Relaxed surfaces of Sc4Zr3O12 (P-1)

Miller indices refer to the conventional cell with roughly a = 6.1 Å, b = 6.1 Å, c = 6.2 Å, alpha = 99.7°, beta = 99.4°, gamma = 99.6°. A slab's termination, or an adsorbate's site, needn't be the most stable one. Unless it was free, the lattice is the bulk crystal's, which may come from another functional.

A (111) slab (48 O, 16 Sc and 12 Zr atoms), relaxed in r2SCAN:
76
Lattice="9.3425 0 0 -4.6187 8.2039 0 0 0 25.8499" pbc="T T F"
O 2.002 5.115 7.627
O -1.317 4.04 7.663
O -0.505 7.305 7.671
O 1.205 1.504 7.981
O 7.589 0.148 8.071
O 5.469 6.394 8.063
Zr 0.061 5.451 8.343
Sc -2.371 7.972 8.368
Sc -0.734 2.065 8.484
Zr 3.382 6.389 8.466
Sc 5.547 0.487 8.795
Sc 2.447 3.049 8.785
Zr 6.264 4.511 8.83
O 4.094 4.353 9.045
O 3.627 1.241 9.103
O 6.515 2.429 9.06
O 0.683 3.732 9.54
O 1.253 6.795 9.594
O -1.616 5.666 9.665
O -2.761 7.986 10.4
O -0.651 1.609 10.483
O 3.684 6.621 10.506
O 2.833 2.883 10.931
O 5.93 4.246 10.923
O 5.478 0.871 10.954
Sc 6.919 2.384 11.237
Zr 3.353 0.909 11.254
Sc 3.921 4.645 11.276
Zr -4.537 8.115 11.503
Sc 0.847 3.299 11.578
Sc -2.033 5.704 11.713
Zr 1.516 7.11 11.67
O 1.905 5.127 11.941
O -1.051 3.871 12.024
O -0.588 7.17 11.979
O 7.644 0.077 12.532
O 1.196 1.334 12.501
O 5.561 6.523 12.556
O 3.664 1.211 13.349
O 6.558 2.468 13.318
O 4.023 4.226 13.293
O 1.292 6.878 13.825
O 0.829 3.578 13.871
O -1.664 5.622 13.908
Sc 2.274 5.044 14.137
Zr -1.275 3.639 14.18
Zr 4.779 2.634 14.347
Sc -0.606 7.449 14.272
Sc 7.284 0.161 14.613
Zr 1.507 1.636 14.596
Sc 5.663 6.104 14.574
O -0.618 1.674 14.896
O 3.653 6.503 14.927
O -2.592 7.866 14.919
O 5.9 4.128 15.344
O 5.511 0.936 15.367
O 3.002 2.763 15.45
O 1.858 5.083 16.184
O -1.012 3.954 16.256
O -0.441 7.017 16.31
O 1.233 1.304 16.746
O 7.688 0.116 16.79
O 5.49 6.396 16.805
Zr 3.32 6.237 17.02
Sc -0.687 2.058 17.055
Sc -2.205 7.7 17.065
Sc 5.594 0.48 17.366
Zr 6.202 4.36 17.384
Sc 2.612 2.777 17.482
Zr 0.181 5.298 17.507
O 6.614 2.397 17.779
O 4.115 4.355 17.787
O 3.655 1.041 17.869
O 0.746 3.444 18.179
O -1.76 5.634 18.223
O 1.559 6.709 18.187

A (1-20) slab (48 O, 16 Sc and 12 Zr atoms), relaxed in r2SCAN:
76
Lattice="6.1014 0 0 -3.0279 12.5465 0 0 0 25.7106" pbc="T T F"
O 4.111 7.081 7.561
O 4.142 3.645 7.718
O 0.96 5.514 7.689
O 4.25 0.679 7.886
O 1.013 8.647 7.888
O 0.897 1.953 8.013
Zr 3.078 5.349 8.235
Sc 2.933 2.096 8.426
Zr 6.007 0.148 8.494
O 2.37 10.731 8.527
Sc 0.059 3.847 8.558
Zr -0.183 7.157 8.553
Sc 2.935 8.677 8.646
Sc 0.289 10.483 8.672
O -1.075 12.077 9.048
O -1.235 9.117 9.099
O 2.145 3.915 9.42
O -1.151 5.431 9.462
O 2.405 6.842 9.508
O 3.199 1.673 10.437
O 5.824 0.21 10.495
O -0.109 3.25 10.612
O 0.071 7.553 10.688
O 0.295 10.589 10.707
O 2.784 9.089 10.887
Zr -0.874 12.462 11.059
Sc -1.22 9.078 11.229
Sc 1.919 3.378 11.383
Zr 1.946 7.172 11.435
Sc -0.861 5.18 11.482
Sc 2.126 10.973 11.553
Zr 4.948 1.852 11.667
O 1.203 5.297 11.865
O 3.951 6.797 12.017
O 3.851 3.672 12.052
O 1.202 1.467 12.196
O -1.936 11.038 12.154
O 3.885 0.045 12.384
O -0.868 8.864 13.326
O 1.816 7.442 13.514
O 1.926 10.418 13.556
O 5.168 2.113 13.693
O -0.834 5.237 13.658
O 1.814 3.612 13.846
Zr 4.171 7.057 14.044
Sc 3.878 3.729 14.229
Sc -2.137 10.483 14.158
Zr 1.071 1.737 14.276
Sc 1.098 5.531 14.327
Sc 1.21 12.378 14.482
Zr 0.864 8.994 14.652
O -2.795 12.367 14.824
O 2.946 1.356 15.023
O -0.306 10.867 15.003
O 3.126 5.659 15.098
O 3.295 8.699 15.215
O -0.182 7.237 15.274
O 0.612 2.067 16.202
O 4.168 3.478 16.249
O 0.872 4.995 16.291
O 1.224 12.339 16.612
O 1.064 9.379 16.663
Sc -0.3 10.972 17.039
Sc 0.082 0.232 17.065
Zr 3.2 1.752 17.158
Sc 2.958 5.062 17.152
Zr 3.111 8.761 17.217
O -2.381 10.725 17.184
Sc 0.084 6.813 17.284
Zr -0.061 3.56 17.476
O 2.12 6.956 17.698
O 2.004 0.262 17.822
O -1.233 8.23 17.825
O 2.057 3.395 18.021
O -1.125 5.264 17.993
O 5.007 1.828 18.149

A (01-2) slab (48 O, 16 Sc and 12 Zr atoms), relaxed in r2SCAN:
76
Lattice="6.2191 0 0 3.1027 12.4726 0 0 0 25.5463" pbc="T T F"
O 4.044 7.132 7.532
O 7.016 5.463 7.648
O 4.307 3.506 7.738
O 4.393 0.544 7.82
O 0.898 1.945 7.942
O 7.253 8.661 7.896
Sc 3.029 1.962 8.336
Sc 3.236 5.307 8.256
Zr 6.188 0.156 8.51
Zr 6.234 3.86 8.477
Sc 5.949 7.131 8.486
Zr 2.945 8.511 8.627
Sc 6.448 10.438 8.696
O 8.586 10.672 8.928
O 5.094 12.007 8.951
O 4.902 9.08 9.088
O 2.156 3.859 9.299
O 5.006 5.426 9.402
O 2.432 6.749 9.48
O 3.252 1.697 10.316
O 5.963 0.324 10.471
O 6.13 3.293 10.558
O 6.293 7.455 10.709
O 6.494 10.45 10.722
O 2.84 8.976 10.866
Sc 5.388 12.386 11.03
Sc 4.989 8.926 11.238
Zr 1.989 3.319 11.257
Sc 5.336 5.256 11.42
Zr 1.983 7.111 11.427
Zr 8.417 10.974 11.351
Sc 4.958 1.891 11.535
O 7.46 5.238 11.816
O 3.881 3.739 11.942
O 4.001 6.773 11.994
O 1.438 1.5 12.112
O 4.189 10.995 12.108
O 4.06 0.019 12.238
O 5.246 8.864 13.308
O 7.868 7.383 13.434
O 8.22 10.361 13.438
O 5.305 2.11 13.552
O 5.425 5.144 13.604
O 1.846 3.645 13.73
Sc 4.348 6.992 14.012
Zr 1.104 1.772 14.119
Sc 3.97 3.627 14.126
Zr 3.992 10.381 14.195
Zr 7.317 5.564 14.29
Sc 7.419 12.429 14.308
Sc 7.021 8.97 14.516
O 3.349 12.38 14.68
O 3.012 1.428 14.837
O 5.914 10.906 14.824
O 3.176 5.59 14.988
O 3.343 8.559 15.076
O 6.054 7.186 15.23
O 0.655 2.134 16.067
O 4.3 3.457 16.145
O 7.15 5.025 16.247
O 7.507 12.276 16.458
O 7.315 9.349 16.595
O 3.823 10.684 16.619
Sc 5.96 10.918 16.85
Zr 0.142 0.372 16.919
Zr 3.117 8.727 17.037
Sc 3.357 1.752 17.06
Zr 3.072 5.023 17.069
Sc 6.277 6.921 17.211
Sc 6.07 3.577 17.29
O 2.189 6.938 17.604
O 2.053 0.222 17.65
O 4.912 8.339 17.726
O 4.998 5.378 17.809
O 2.29 3.42 17.898
O 5.262 1.751 18.014

A (20-1) slab (48 O, 16 Sc and 12 Zr atoms), relaxed in r2SCAN:
76
Lattice="6.1654 0 0 -3.0019 12.3739 0 0 0 25.7958" pbc="T T F"
O 3.142 1.753 7.517
O 0.116 0.181 7.729
O -0.05 10.423 7.808
O 0.087 3.379 7.923
O 3.263 8.971 7.94
O -0.015 7.35 7.976
Sc 4.127 0.043 8.294
Sc 1.298 1.756 8.414
Sc 4.237 3.173 8.525
Zr 1.22 9.039 8.454
Zr 4.195 7.23 8.639
Sc -2.046 10.942 8.563
Zr 0.684 5.201 8.691
O 4.756 5.271 8.661
O 2.223 6.699 9.098
O 2.331 3.799 9.168
O 2.051 10.857 9.345
O 2.221 0.098 9.459
O 4.709 1.497 9.559
O 0.875 8.791 10.423
O -1.671 7.397 10.563
O 0.691 5.165 10.716
O -1.897 10.408 10.676
O 0.969 2.124 10.801
O 4.395 3.743 11.017
Sc 1.901 7.111 11.219
Zr 2.325 3.648 11.267
Sc 2.196 10.434 11.328
Zr 5.203 1.853 11.476
Zr -1.183 12.322 11.454
Sc -1.112 5.656 11.64
Sc -0.833 9 11.678
O 2.938 12.335 11.842
O 3.156 1.566 12.034
O 2.994 5.621 12.136
O 0.273 10.862 12.097
O 2.799 8.649 12.264
O 0.198 7.205 12.477
O 1.845 3.588 13.318
O 5.409 2.144 13.532
O -0.951 5.172 13.66
O -1.232 12.305 13.699
O -1.113 9.227 13.762
O 2.269 10.832 13.954
Sc 2.876 1.793 14.118
Sc 3.155 5.137 14.156
Zr 3.005 8.94 14.32
Zr 0.224 10.845 14.342
Sc 6.013 0.359 14.467
Zr -0.282 7.145 14.529
Sc 0.142 3.682 14.577
O 3.814 7.05 14.779
O 1.074 8.669 14.995
O 3.94 0.385 15.119
O 1.352 5.628 15.08
O 3.714 3.396 15.233
O 1.168 2.002 15.373
O 3.499 9.296 16.237
O -0.178 10.695 16.337
O 3.155 12.31 16.45
O -0.288 6.994 16.628
O -0.18 4.094 16.698
O 3.452 5.522 17.134
Zr 1.359 5.592 17.105
Zr 4.013 3.563 17.156
Sc 1.087 12.224 17.233
Zr 0.823 1.754 17.342
Sc 3.972 7.62 17.271
Sc 0.745 9.037 17.382
Sc -2.084 10.75 17.502
O 2.058 3.443 17.82
O 4.945 1.822 17.855
O 1.956 7.414 17.873
O 2.093 0.37 17.988
O 1.927 10.612 18.067
O -1.099 9.04 18.279
